Relaxed structures from a DFT study of the I2 stacking fault on (0001) in a random wurtzite Al0.667Sc0.333N alloy

They can include metastable forms and reference structures, such as a clean host or a free molecule. Learned potentials proposed many of the starting structures, and made any amorphous part.

The alloy (Al48N72Sc24), relaxed in r2SCAN:
144
Lattice="9.7953 -5.6553 0 0 11.3107 0 1.6326 -0.9426 15.253" pbc="T T T"
Sc 6.576 3.63 0.026
Sc 8.21 -4.647 0.096
Sc 3.161 3.698 0.07
Sc 4.862 6.733 0.051
Al 3.282 -1.882 0.19
Al 6.542 -1.816 0.242
Al 9.812 -1.789 0.19
Al 4.918 0.826 0.193
Al 1.696 0.942 0.175
Al 8.178 0.884 0.201
Al 1.562 6.659 0.198
Al 0.025 9.324 0.205
N 1.719 1.017 2.04
N 3.419 -1.965 2.071
N 9.824 -1.704 2.086
N 4.907 0.908 2.145
N 8.17 0.903 2.105
N 9.797 3.543 2.07
N 6.499 3.587 2.086
N 1.68 6.597 2.138
N 4.938 6.779 2.136
N 8.033 -4.612 2.168
N 6.553 -1.787 2.164
N 3.133 3.69 2.153
Sc 4.863 4.745 2.603
Sc 1.67 10.338 2.565
Sc 9.813 -3.68 2.724
Al 4.884 -0.955 2.707
Al 8.214 -0.921 2.684
Al 6.566 1.804 2.671
Al 9.79 1.765 2.703
Al 3.255 1.857 2.705
Sc 8.165 4.649 2.668
Al 1.641 4.734 2.729
Al 3.309 7.556 2.707
Al 6.5 -3.616 2.751
N 4.697 -0.975 4.628
N 8.352 -1.038 4.623
N 9.735 1.734 4.614
N 3.117 1.805 4.645
N 6.667 1.908 4.585
N 3.349 7.508 4.628
N 6.53 -3.51 4.697
N 1.554 -0.849 4.682
N 1.688 4.671 4.682
N 4.828 4.804 4.707
N 9.765 -3.782 4.841
N 8.261 4.65 4.756
Sc 6.555 -0.09 5.153
Al 9.879 -0.081 5.239
Sc 4.882 2.801 5.2
Al 8.24 2.782 5.233
Al 4.842 -2.774 5.28
Al 8.205 -2.792 5.334
Al 3.15 -0.019 5.261
Al 1.601 2.783 5.327
Al 3.256 5.701 5.262
Al 9.79 5.654 5.338
Sc 6.555 5.779 5.294
Sc 1.602 8.473 5.27
N 8.329 2.84 7.148
N 3.102 -0.089 7.197
N 6.539 -0.11 7.203
N 9.991 -0.089 7.16
N 3.28 5.84 7.18
N 4.84 -2.762 7.259
N 8.174 -2.809 7.31
N 1.558 2.72 7.31
N 4.909 2.784 7.274
N 9.75 5.618 7.262
N 6.529 5.843 7.4
N 1.596 8.482 7.371
Al 6.508 -1.897 7.787
Al 9.825 -1.873 7.813
Al 1.55 0.84 7.829
Sc 8.259 0.887 7.823
Al 1.665 6.625 7.84
Al 4.858 6.702 7.826
Al 8.219 -4.692 7.869
Sc 4.842 0.835 7.928
Sc 6.621 3.777 7.853
Al 9.803 3.78 7.887
Sc 3.273 3.858 7.867
Al 3.168 9.429 7.861
N 6.494 -1.707 9.646
N 9.834 -1.68 9.709
N 1.586 0.757 9.725
N 1.622 6.63 9.747
N 4.782 6.595 9.702
N 9.725 3.733 9.826
N 8.303 6.516 9.754
N 3.082 9.486 9.778
N 8.193 0.977 9.914
N 6.586 3.601 9.921
N 3.414 3.871 9.988
N 4.863 0.92 10.075
Sc 8.158 -2.774 10.238
Sc 4.851 -2.752 10.309
Sc 1.634 2.773 10.259
Al 1.545 8.477 10.341
Al 3.143 -0.042 10.413
Al 6.603 0.008 10.407
Al 9.841 0.087 10.386
Sc 6.512 5.638 10.368
Al 9.807 5.572 10.414
Al 3.233 5.777 10.381
Al 4.963 2.825 10.487
Al 8.19 2.783 10.505
N 1.476 8.439 12.245
N 8.05 -2.912 12.292
N 6.732 -0.156 12.274
N 3.079 -0.009 12.279
N 9.853 0.114 12.266
N 1.578 2.697 12.29
N 3.24 5.932 12.255
N 4.999 -2.817 12.379
N 5.031 2.898 12.389
N 9.755 5.626 12.384
N 8.168 2.807 12.458
N 6.505 5.674 12.511
Sc 4.942 0.848 12.733
Sc 3.24 3.884 12.759
Al 8.149 -4.684 12.902
Sc 9.739 -1.883 12.903
Al 1.605 0.937 12.931
Al 8.217 0.862 12.884
Al 9.799 3.747 12.914
Al 1.59 6.663 12.903
Al 4.855 6.681 12.931
Al 6.574 -1.942 12.955
Al 6.571 3.795 12.958
Sc 3.191 9.372 12.954
N 8.208 -4.5 14.769
N 4.966 0.718 14.813
N 8.177 0.666 14.779
N 11.376 0.926 14.826
N 1.827 1.072 14.848
N 9.971 3.705 14.811
N 3.127 3.93 14.828
N 4.684 6.716 14.805
N 6.541 -1.94 14.873
N 6.522 3.774 14.857
N 9.799 -1.896 14.968
N 3.255 9.411 15.064

The alloy (Al48N72Sc24), relaxed in r2SCAN:
144
Lattice="9.7953 -5.6553 0 0 11.3107 0 -1.6326 -0.9426 15.2498" pbc="T T T"
Sc 8.193 -4.664 0.038
Sc 6.572 3.612 0.035
Sc 3.163 3.714 0.064
Sc 4.846 6.723 0.096
Al 3.296 -1.862 0.21
Al 6.552 -1.845 0.235
Al 4.934 0.809 0.173
Al 1.711 0.947 0.215
Al 8.18 0.885 0.227
Al 0.006 3.875 0.196
Al 1.563 6.684 0.189
Al 0.008 9.331 0.206
N 7.996 -4.637 2.084
N 3.445 -1.91 2.105
N 6.589 -1.869 2.146
N 4.93 0.863 2.094
N 1.749 1.029 2.105
N 6.496 3.53 2.097
N 3.115 3.729 2.142
N 0.001 3.958 2.092
N 1.678 6.652 2.114
N -0.043 9.227 2.065
N 8.179 0.903 2.15
N 4.872 6.753 2.201
Sc 1.636 -0.989 2.569
Sc -0.037 1.957 2.647
Sc 4.88 4.698 2.646
Al 4.998 -0.98 2.707
Al 8.182 -0.93 2.721
Al 6.529 1.746 2.705
Al 3.348 1.885 2.66
Sc 8.111 4.675 2.66
Al 1.602 4.795 2.669
Al 0.019 7.462 2.715
Al 3.279 7.626 2.739
Al 6.482 -3.701 2.767
N 5.083 -1.033 4.634
N 6.485 1.732 4.621
N 3.431 1.937 4.575
N 1.553 4.814 4.595
N 0.097 7.487 4.626
N 6.493 -3.771 4.721
N 1.437 -0.97 4.702
N 8.218 -0.997 4.676
N 5.002 4.669 4.741
N 8.094 4.805 4.743
N 3.257 7.778 4.68
N -0.143 1.823 4.756
Sc 3.297 -0.061 5.163
Al 6.619 -0.083 5.242
Sc 1.639 2.828 5.191
Al 4.998 2.802 5.227
Al -0.003 5.681 5.24
Al 8.106 -2.871 5.323
Al 4.935 -2.801 5.3
Al -0.105 -0.013 5.319
Sc 8.151 2.802 5.283
Al 6.52 5.674 5.322
Sc 3.278 5.764 5.273
Al 1.58 8.529 5.29
N 5.077 2.853 7.143
N -0.161 -0.085 7.246
N 3.285 -0.097 7.216
N 6.732 -0.091 7.161
N 6.483 5.636 7.248
N 0.024 5.821 7.163
N 8.06 -2.938 7.304
N 4.907 -2.815 7.283
N 1.656 2.809 7.265
N 1.577 8.541 7.268
N 8.137 2.822 7.38
N 3.259 5.837 7.381
Al 8.074 -4.809 7.84
Al 3.246 -1.894 7.781
Al 6.549 -1.874 7.811
Sc 5.006 0.898 7.821
Al 8.205 0.961 7.838
Al 1.594 6.693 7.823
Sc 1.585 0.852 7.929
Sc -0.004 3.846 7.861
Sc 3.368 3.781 7.856
Al 6.548 3.79 7.88
Al 4.947 6.619 7.858
Al -0.089 9.428 7.876
N 3.232 -1.709 9.641
N 8.11 -4.894 9.737
N 6.563 -1.683 9.707
N 8.157 0.97 9.745
N 5.034 6.512 9.746
N 1.513 6.589 9.698
N 6.463 3.737 9.823
N -0.18 9.484 9.788
N 4.931 0.977 9.91
N 3.318 3.599 9.922
N 0.145 3.866 9.988
N 1.599 0.922 10.075
Sc 4.891 -2.779 10.238
Sc 8.158 -2.88 10.269
Al 8.078 2.82 10.339
Sc 1.587 8.555 10.307
Al -0.121 -0.041 10.413
Al 3.34 0.007 10.403
Al 6.578 0.086 10.38
Sc 3.242 5.635 10.363
Al 6.539 5.574 10.419
Al -0.031 5.773 10.384
Al 1.696 2.825 10.492
Al 4.925 2.783 10.498
N 8.01 2.784 12.242
N 8.106 -2.957 12.303
N 4.785 -2.917 12.288
N 3.468 -0.158 12.272
N -0.183 -0.008 12.283
N 6.593 0.114 12.258
N -0.023 5.933 12.26
N 4.899 2.804 12.445
N 1.762 2.897 12.397
N 6.489 5.627 12.395
N 1.731 8.497 12.377
N 3.231 5.671 12.494
Sc 1.68 0.846 12.74
Sc -0.027 3.888 12.765
Al 8.144 -4.716 12.939
Al 3.31 -1.948 12.949
Sc 6.468 -1.877 12.903
Al 4.957 0.861 12.876
Al 8.119 1.009 12.902
Al 6.529 3.736 12.903
Al 4.867 6.621 12.895
Al 1.595 6.686 12.934
Al 3.308 3.797 12.954
Sc -0.074 9.375 12.965
N 4.912 -4.518 14.756
N 1.707 0.721 14.826
N 4.923 0.658 14.767
N 8.106 0.932 14.826
N 6.693 3.687 14.791
N -0.144 3.943 14.838
N 1.428 6.734 14.81
N 3.287 -1.952 14.862
N -1.431 1.072 14.872
N 3.265 3.778 14.851
N 6.53 -1.892 14.966
N -0.01 9.42 15.089

The alloy (Al48N72Sc24), relaxed in r2SCAN:
144
Lattice="9.7953 -5.6553 0 0 11.3107 0 0 1.8851 15.2452" pbc="T T T"
Sc 8.204 -4.672 0.05
Sc 6.578 3.611 0.024
Sc 3.149 3.703 0.097
Sc 4.85 6.73 0.06
Al 3.302 -1.865 0.203
Al 9.783 -1.777 0.189
Al 4.925 0.837 0.194
Al 1.704 0.936 0.186
Al 8.184 0.887 0.222
Al 1.552 6.663 0.2
Al 0.033 9.323 0.22
Al 6.536 -1.825 0.254
N 9.756 -1.682 2.08
N 4.916 0.937 2.134
N 8.191 0.908 2.135
N 1.731 1.01 2.053
N 6.5 3.533 2.079
N 1.661 6.604 2.129
N 8.035 6.645 2.096
N 4.895 6.779 2.15
N 0.017 9.208 2.091
N 3.471 9.385 2.09
N 6.549 -1.829 2.179
N 3.11 3.725 2.196
Sc 9.791 -3.671 2.634
Sc 4.897 4.737 2.585
Sc 1.708 10.327 2.585
Al 4.947 -0.891 2.73
Al 8.151 -0.908 2.735
Al 6.585 1.768 2.713
Al 3.251 1.874 2.713
Sc 8.137 4.62 2.655
Al 1.562 4.744 2.713
Al 0.022 7.441 2.748
Al 3.266 7.588 2.687
Al 6.519 7.611 2.72
N 3.104 1.847 4.641
N 6.717 1.772 4.641
N 1.467 4.641 4.649
N 6.643 7.513 4.643
N 3.159 7.632 4.602
N 9.74 -3.665 4.716
N 8.128 -0.961 4.693
N 4.912 -0.731 4.671
N 8.108 4.574 4.741
N 5.031 4.796 4.678
N 0.048 7.471 4.688
N 1.734 10.333 4.704
Sc 4.945 2.773 5.167
Sc 3.215 5.652 5.206
Sc 4.906 8.569 5.243
Al 8.154 -2.815 5.288
Al 9.734 -0.063 5.299
Al 3.238 0.044 5.291
Al 6.578 0.005 5.3
Al 8.248 2.733 5.264
Al 1.546 2.817 5.269
Al 6.614 5.675 5.256
Sc 9.792 5.656 5.319
Al 1.619 8.513 5.257
N 8.115 -2.852 7.222
N 1.486 2.742 7.205
N 4.927 2.729 7.218
N 8.364 2.728 7.181
N 6.687 5.73 7.166
N 1.652 8.647 7.181
N 9.69 -0.124 7.276
N 6.546 0.002 7.282
N 3.228 0.066 7.27
N 3.244 5.63 7.28
N 9.767 5.661 7.409
N 4.891 8.66 7.353
Al 9.71 -1.989 7.815
Al 6.577 -1.875 7.847
Al 4.893 0.934 7.784
Al 8.183 0.942 7.81
Sc 6.641 3.75 7.809
Al 0.041 9.448 7.847
Al 3.232 9.52 7.816
Al 1.554 0.949 7.873
Sc 3.219 3.675 7.93
Sc 4.963 6.615 7.863
Al 8.173 6.632 7.894
Sc 1.601 6.675 7.874
N 4.876 1.117 9.644
N 9.747 -2.074 9.717
N 6.665 -1.981 9.738
N 8.203 1.135 9.708
N 9.793 3.797 9.75
N 3.158 9.411 9.697
N 1.464 1.003 9.787
N 8.097 6.568 9.831
N 6.567 3.809 9.901
N 4.948 6.431 9.93
N 1.771 6.691 9.998
N 3.233 3.749 10.074
Sc 6.528 0.041 10.235
Sc 9.791 -0.064 10.276
Sc 3.23 0.069 10.303
Al 9.715 5.649 10.333
Al 8.174 -2.91 10.417
Al 1.515 2.787 10.412
Al 4.979 2.835 10.398
Al 8.212 2.911 10.374
Sc 4.88 8.461 10.387
Al 1.606 8.599 10.383
Al 6.557 5.614 10.501
Al 3.325 5.652 10.491
N 9.644 5.609 12.236
N 6.414 -0.091 12.285
N 9.734 -0.131 12.304
N 5.103 2.672 12.267
N 1.448 2.823 12.28
N 8.224 2.942 12.255
N 1.612 8.758 12.259
N 8.122 -2.857 12.394
N 3.37 0.009 12.375
N 3.395 5.726 12.393
N 6.532 5.632 12.454
N 4.868 8.498 12.524
Sc 3.313 3.677 12.735
Sc 1.605 6.711 12.763
Al 6.51 -1.856 12.906
Al 9.774 -1.888 12.939
Sc 1.561 0.888 12.95
Al 4.944 0.887 12.95
Sc 8.095 0.951 12.899
Al 6.59 3.686 12.877
Al 9.753 3.836 12.899
Al 8.168 6.561 12.905
Al 3.22 9.513 12.939
Al 4.935 6.617 12.967
N 6.561 -1.676 14.769
N 6.554 3.486 14.767
N 3.334 3.555 14.816
N 9.742 3.755 14.823
N 8.343 6.506 14.796
N 1.484 6.756 14.834
N 3.048 9.555 14.816
N 4.916 0.897 14.866
N 0.196 3.9 14.861
N 4.884 6.594 14.87
N 8.147 0.94 14.959
N 1.632 0.927 15.062

The alloy (Al48N72Sc24), relaxed in r2SCAN:
144
Lattice="9.7953 -5.6553 0 0 11.3107 0 -1.6326 0.9426 15.2384" pbc="T T T"
Sc 6.576 3.623 0.013
Sc 8.224 -4.648 0.058
Al 3.292 -1.879 0.2
Al 6.55 -1.825 0.238
Al 4.932 0.819 0.237
Al 1.7 0.935 0.189
Al 8.172 0.891 0.223
Sc 3.135 3.703 0.163
Al -0.009 3.874 0.212
Al 1.55 6.669 0.21
Sc 4.855 6.734 0.163
Al 0.027 9.338 0.25
N 1.728 1.004 2.045
N 6.519 3.561 2.048
N 8.075 -4.608 2.092
N 3.451 -1.979 2.068
N 6.582 -1.836 2.134
N 8.159 0.921 2.126
N -0.041 3.974 2.111
N 1.643 6.622 2.125
N 0.004 9.241 2.141
N 4.929 0.871 2.223
N 3.08 3.711 2.296
N 4.924 6.759 2.316
Sc 1.725 -0.98 2.592
Sc 4.901 4.677 2.624
Sc 8.124 4.699 2.645
Al 6.584 -3.65 2.744
Al 4.958 -1.049 2.721
Al 8.145 -0.888 2.731
Al 3.257 1.824 2.711
Al 6.58 1.824 2.719
Sc 0.033 1.985 2.698
Al 1.531 4.797 2.741
Al -0.021 7.445 2.724
Al 3.235 7.572 2.738
N 6.753 -3.646 4.634
N 4.93 -1.198 4.618
N 3.141 1.745 4.589
N 6.667 1.969 4.617
N -0.049 7.41 4.611
N 3.094 7.591 4.623
N 1.762 -0.916 4.688
N 8.116 -0.899 4.669
N 5.009 4.631 4.68
N 1.426 4.808 4.65
N 8.105 4.836 4.707
N 0.036 1.914 4.793
Sc 4.923 0.846 5.093
Sc 3.174 3.736 5.095
Sc 4.971 6.672 5.096
Al 8.151 0.956 5.232
Al 1.56 6.629 5.207
Sc 0.013 9.408 5.215
Al 8.208 -4.66 5.291
Al 6.587 -1.884 5.272
Al 1.608 0.886 5.278
Al -0.093 3.808 5.282
Al 6.603 3.799 5.27
Al 3.276 9.383 5.269
N 1.643 6.747 7.117
N 8.173 -4.716 7.219
N 6.55 -1.859 7.224
N 1.588 0.757 7.193
N 4.88 0.778 7.179
N 8.038 1.057 7.165
N 3.204 3.71 7.204
N -0.166 3.753 7.218
N 6.653 3.865 7.199
N 5.067 6.675 7.217
N 3.306 9.387 7.229
N 0.002 9.425 7.318
Al 3.248 -0.05 7.737
Al 8.095 -2.889 7.805
Al 4.968 -2.825 7.798
Al 6.525 0.024 7.766
Sc 4.947 2.783 7.813
Al 8.168 2.883 7.825
Sc 3.321 5.684 7.802
Al 6.584 5.683 7.831
Sc -0.017 5.75 7.826
Al 1.646 8.525 7.791
Al -0.064 11.276 7.825
Sc 1.542 2.733 7.901
N 3.235 0.18 9.624
N 8.113 -2.998 9.721
N 6.575 0.189 9.697
N 8.162 2.867 9.746
N 1.579 8.449 9.694
N 5.015 8.395 9.72
N 6.479 5.612 9.807
N -0.175 11.361 9.769
N 4.924 2.859 9.921
N 3.312 5.498 9.91
N 0.156 5.755 9.988
N 1.591 2.811 10.077
Sc 8.18 -0.989 10.294
Sc 1.599 -0.882 10.323
Sc 4.891 -0.898 10.264
Al -0.122 1.84 10.415
Al 3.327 1.892 10.409
Al 6.579 1.97 10.378
Al 8.08 4.707 10.362
Sc 3.269 7.501 10.446
Al 6.535 7.458 10.397
Al -0.007 7.661 10.378
Al 1.702 4.712 10.504
Al 4.92 4.673 10.492
N 8.115 -1.063 12.312
N 4.782 -1.035 12.31
N 3.458 1.727 12.28
N -0.179 1.874 12.287
N 6.59 2.004 12.266
N 8.006 4.671 12.254
N -0.016 7.822 12.264
N 1.74 -0.941 12.393
N 1.767 4.786 12.409
N 6.486 7.517 12.392
N 4.893 4.699 12.473
N 3.239 7.55 12.556
Sc 1.679 2.74 12.758
Sc -0.017 5.775 12.781
Al 4.874 -2.805 12.929
Al 8.146 -2.828 12.929
Sc 6.473 0.013 12.898
Al 4.948 2.743 12.878
Al 8.12 2.898 12.907
Al 6.534 5.631 12.913
Al 3.308 -0.053 12.964
Al 3.294 5.68 13.003
Al 1.599 8.56 12.957
Sc -0.073 11.253 12.956
N 4.915 -2.632 14.789
N 4.908 2.543 14.777
N 8.106 2.826 14.837
N -1.421 2.969 14.844
N 6.713 5.583 14.808
N 1.431 8.592 14.828
N 3.28 -0.05 14.877
N 1.717 2.619 14.857
N 3.228 5.667 14.913
N -0.144 5.813 14.856
N 6.528 0 14.952
N -0.003 11.291 15.063

The alloy (Al48N72Sc24), relaxed in r2SCAN:
144
Lattice="9.7953 -5.6553 0 0 11.3107 0 0 -1.8851 15.2387" pbc="T T T"
Sc 8.222 -4.65 0.049
Sc 6.582 3.621 0.015
Sc 4.849 6.732 0.142
Al 3.287 -1.879 0.207
Al 6.547 -1.828 0.242
Al 9.785 -1.782 0.205
Al 4.932 0.822 0.246
Al 1.701 0.939 0.197
Al 8.174 0.892 0.224
Sc 3.136 3.705 0.155
Al 1.549 6.669 0.199
Al 0.03 9.34 0.255
N 8.072 -4.614 2.082
N 3.441 -1.981 2.079
N 6.574 -1.845 2.14
N 9.753 -1.683 2.103
N 8.168 0.92 2.125
N 1.728 1.015 2.055
N 6.534 3.552 2.052
N 1.644 6.618 2.105
N 0.012 9.243 2.147
N 4.928 0.875 2.244
N 3.09 3.718 2.287
N 4.912 6.753 2.28
Sc 1.725 -0.966 2.605
Sc 4.915 4.678 2.606
Al 6.565 -3.675 2.729
Al 4.949 -1.05 2.724
Al 8.142 -0.89 2.722
Al 3.252 1.842 2.726
Al 6.595 1.817 2.731
Al 9.792 1.786 2.72
Sc 0.022 1.99 2.698
Sc 8.132 4.7 2.651
Al 1.535 4.798 2.724
Al 3.23 7.555 2.731
N 6.72 -3.696 4.613
N 4.91 -1.196 4.622
N 3.134 1.784 4.614
N 9.783 1.75 4.602
N 6.698 1.948 4.635
N 1.434 4.806 4.622
N 3.088 7.556 4.619
N 1.761 -0.878 4.711
N 8.1 -0.903 4.656
N 5.051 4.624 4.658
N 8.128 4.841 4.718
N 0.014 1.943 4.797
Sc 4.918 0.857 5.087
Sc 3.198 3.789 5.09
Sc 4.947 6.634 5.142
Al 3.251 -1.957 5.247
Al 6.569 -1.929 5.217
Al 8.208 0.949 5.243
Al 1.561 6.596 5.247
Sc 0.025 9.401 5.216
Al 8.205 -4.652 5.3
Al 9.704 -1.808 5.261
Al 1.589 0.932 5.3
Al 6.635 3.78 5.261
N 6.515 -2.038 7.121
N 3.235 -2.082 7.169
N 9.646 -1.749 7.179
N 1.496 0.89 7.244
N 4.878 0.872 7.179
N 8.28 1.053 7.174
N 6.701 3.823 7.183
N 3.257 3.906 7.196
N 1.622 6.605 7.192
N 8.174 -4.686 7.254
N 4.94 6.568 7.306
N 0.013 9.404 7.31
Al 4.899 -2.865 7.74
Al 9.73 -5.721 7.832
Al 8.141 -2.799 7.763
Sc 6.605 -0.051 7.816
Sc 4.95 2.845 7.799
Sc 1.589 2.909 7.841
Al 6.595 5.639 7.804
Al 0.005 5.728 7.794
Al 3.259 5.713 7.785
Al 1.587 8.436 7.817
Sc 3.211 -0.109 7.895
Al 8.21 2.849 7.854
N 4.889 -2.621 9.619
N 9.742 -5.821 9.748
N 8.19 -2.631 9.693
N 9.794 0.054 9.723
N 6.639 5.537 9.727
N 3.177 5.654 9.69
N 8.106 2.782 9.818
N 1.475 8.524 9.766
N 6.561 0.04 9.922
N 4.938 2.668 9.908
N 1.774 2.929 10.005
N 3.229 -0.016 10.074
Sc 6.519 -3.739 10.255
Sc 0.001 1.843 10.304
Sc 3.25 7.62 10.329
Al 1.515 -0.987 10.412
Al 4.97 -0.924 10.416
Al 8.213 -0.849 10.374
Al 9.718 1.884 10.359
Al 8.164 4.625 10.41
Sc 4.872 4.675 10.432
Al 1.613 4.845 10.376
Al 6.548 1.848 10.498
Al 3.327 1.883 10.504
N 6.409 -3.863 12.302
N 9.738 -3.889 12.319
N 5.093 -1.097 12.285
N 1.456 -0.954 12.286
N 8.225 -0.819 12.262
N 9.641 1.847 12.251
N 1.61 5 12.263
N 3.397 1.955 12.41
N 8.119 4.688 12.4
N 3.374 7.549 12.397
N 6.525 1.871 12.475
N 4.865 4.722 12.547
Sc 3.312 -0.089 12.763
Sc 1.613 2.95 12.772
Al 9.779 -5.656 12.928
Sc 8.097 -2.811 12.899
Al 6.583 -0.082 12.882
Al 9.752 0.075 12.909
Al 8.167 2.802 12.914
Al 6.502 5.677 12.921
Al 4.942 -2.877 12.971
Al 4.926 2.851 13
Al 3.227 5.739 12.952
Sc 1.56 8.427 12.961
N 6.546 -5.458 14.781
N 6.541 -0.286 14.78
N 9.737 0.002 14.836
N 0.213 0.139 14.844
N 8.349 2.753 14.808
N 1.486 2.985 14.847
N 3.059 5.77 14.821
N 4.911 -2.876 14.887
N 3.35 -0.209 14.862
N 4.865 2.834 14.909
N 8.156 -2.828 14.953
N 1.63 8.469 15.07

The alloy (Al48N72Sc24), relaxed in r2SCAN:
144
Lattice="9.7953 -5.6553 0 0 11.3107 0 1.6326 0.9426 15.233" pbc="T T T"
Sc 6.575 3.621 0.032
Sc 8.219 -4.652 0.058
Sc 3.136 3.706 0.138
Al 6.547 -1.83 0.238
Al 9.794 -1.779 0.201
Al 4.93 0.818 0.234
Al 1.707 0.941 0.189
Al 8.174 0.888 0.223
Al 1.55 6.67 0.204
Sc 4.848 6.736 0.191
Al 3.293 9.434 0.206
Al 9.819 3.686 0.262
N 1.744 1.019 2.044
N 6.582 -1.847 2.133
N 9.772 -1.681 2.094
N 8.164 0.908 2.125
N 6.515 3.548 2.075
N 1.636 6.626 2.117
N 8.073 6.691 2.096
N 3.45 9.336 2.076
N 4.927 0.864 2.217
N 9.796 3.595 2.157
N 3.082 3.715 2.258
N 4.907 6.759 2.356
Sc 4.886 4.666 2.633
Sc 1.729 10.352 2.586
Sc 9.836 -3.666 2.677
Al 4.962 -1.049 2.726
Al 8.158 -0.911 2.714
Al 3.27 1.844 2.718
Al 6.578 1.794 2.719
Al 9.771 1.792 2.726
Sc 8.114 4.694 2.671
Al 1.547 4.8 2.733
Al 3.207 7.582 2.747
Al 6.584 7.652 2.75
N 4.942 -1.206 4.629
N 8.146 -0.958 4.639
N 3.171 1.79 4.6
N 9.729 1.767 4.612
N 6.671 1.901 4.616
N 1.453 4.825 4.638
N 3.042 7.619 4.633
N 6.755 7.637 4.639
N 4.986 4.63 4.691
N 1.771 10.459 4.682
N 9.857 -3.722 4.765
N 8.077 4.817 4.75
Sc 4.915 0.834 5.138
Sc 4.928 6.693 5.05
Al 8.176 0.876 5.206
Al 6.56 3.725 5.234
Sc 3.169 3.758 5.185
Sc 9.837 3.781 5.205
Al 1.523 6.637 5.235
Al 6.608 -1.914 5.266
Al 9.753 -1.842 5.279
Al 1.633 0.943 5.289
Al 8.249 6.665 5.275
Al 3.258 9.412 5.265
N 8.147 0.78 7.113
N 6.502 3.67 7.148
N 6.577 -1.907 7.223
N 9.794 -1.853 7.229
N 4.849 0.744 7.239
N 1.638 0.935 7.217
N 1.496 6.72 7.166
N 8.329 6.677 7.195
N 4.931 6.753 7.162
N 3.262 9.425 7.201
N 3.104 3.742 7.328
N 9.909 3.876 7.298
Al 6.535 -0.044 7.737
Al 8.221 -2.83 7.798
Al 3.193 -0.046 7.806
Al 9.779 0.028 7.753
Al 1.545 2.76 7.825
Sc 8.221 2.76 7.835
Sc 6.594 5.654 7.767
Sc 3.256 5.765 7.842
Al 1.65 8.542 7.819
Al 4.906 8.549 7.764
Sc 4.832 2.724 7.923
Al 9.841 5.697 7.862
N 6.536 0.189 9.62
N 8.259 -2.932 9.718
N 9.835 0.194 9.685
N 1.555 2.648 9.739
N 1.646 8.527 9.742
N 4.823 8.493 9.672
N 3.079 0.039 9.753
N 9.734 5.624 9.825
N 8.19 2.858 9.935
N 6.573 5.483 9.881
N 3.426 5.772 10.012
N 4.861 2.803 10.094
Sc 4.872 -0.855 10.315
Sc 8.165 -0.911 10.269
Sc 1.653 4.666 10.278
Al 9.781 -3.852 10.417
Al 3.128 1.832 10.409
Al 6.605 1.89 10.423
Al 9.853 1.973 10.376
Sc 6.504 7.495 10.416
Al 3.262 7.681 10.382
Al 1.544 10.365 10.362
Al 4.968 4.711 10.505
Al 8.18 4.674 10.492
N 8.049 -1.038 12.313
N 6.729 1.725 12.287
N 3.078 1.865 12.282
N 9.861 2.005 12.264
N 1.583 4.589 12.298
N 3.252 7.835 12.266
N 1.473 10.329 12.254
N 9.743 -3.793 12.405
N 5.007 -0.934 12.386
N 5.037 4.785 12.41
N 8.155 4.701 12.47
N 6.498 7.549 12.53
Sc 4.942 2.735 12.742
Sc 3.249 5.781 12.756
Al 8.127 -2.81 12.928
Sc 9.741 0.012 12.893
Al 8.217 2.747 12.878
Al 1.611 2.826 12.923
Al 9.794 5.629 12.915
Al 1.592 8.558 12.909
Sc 3.191 -0.062 12.96
Al 6.575 -0.053 12.965
Al 6.562 5.686 13.002
Al 4.869 8.566 12.954
N 8.168 -2.639 14.791
N 8.175 2.545 14.777
N 4.984 2.617 14.839
N 11.371 2.831 14.838
N 1.842 2.966 14.84
N 9.973 5.578 14.811
N 3.12 5.819 14.831
N 4.7 8.595 14.825
N 6.545 -0.052 14.876
N 9.792 -0.004 14.946
N 6.502 5.677 14.913
N 3.261 -0.018 15.069
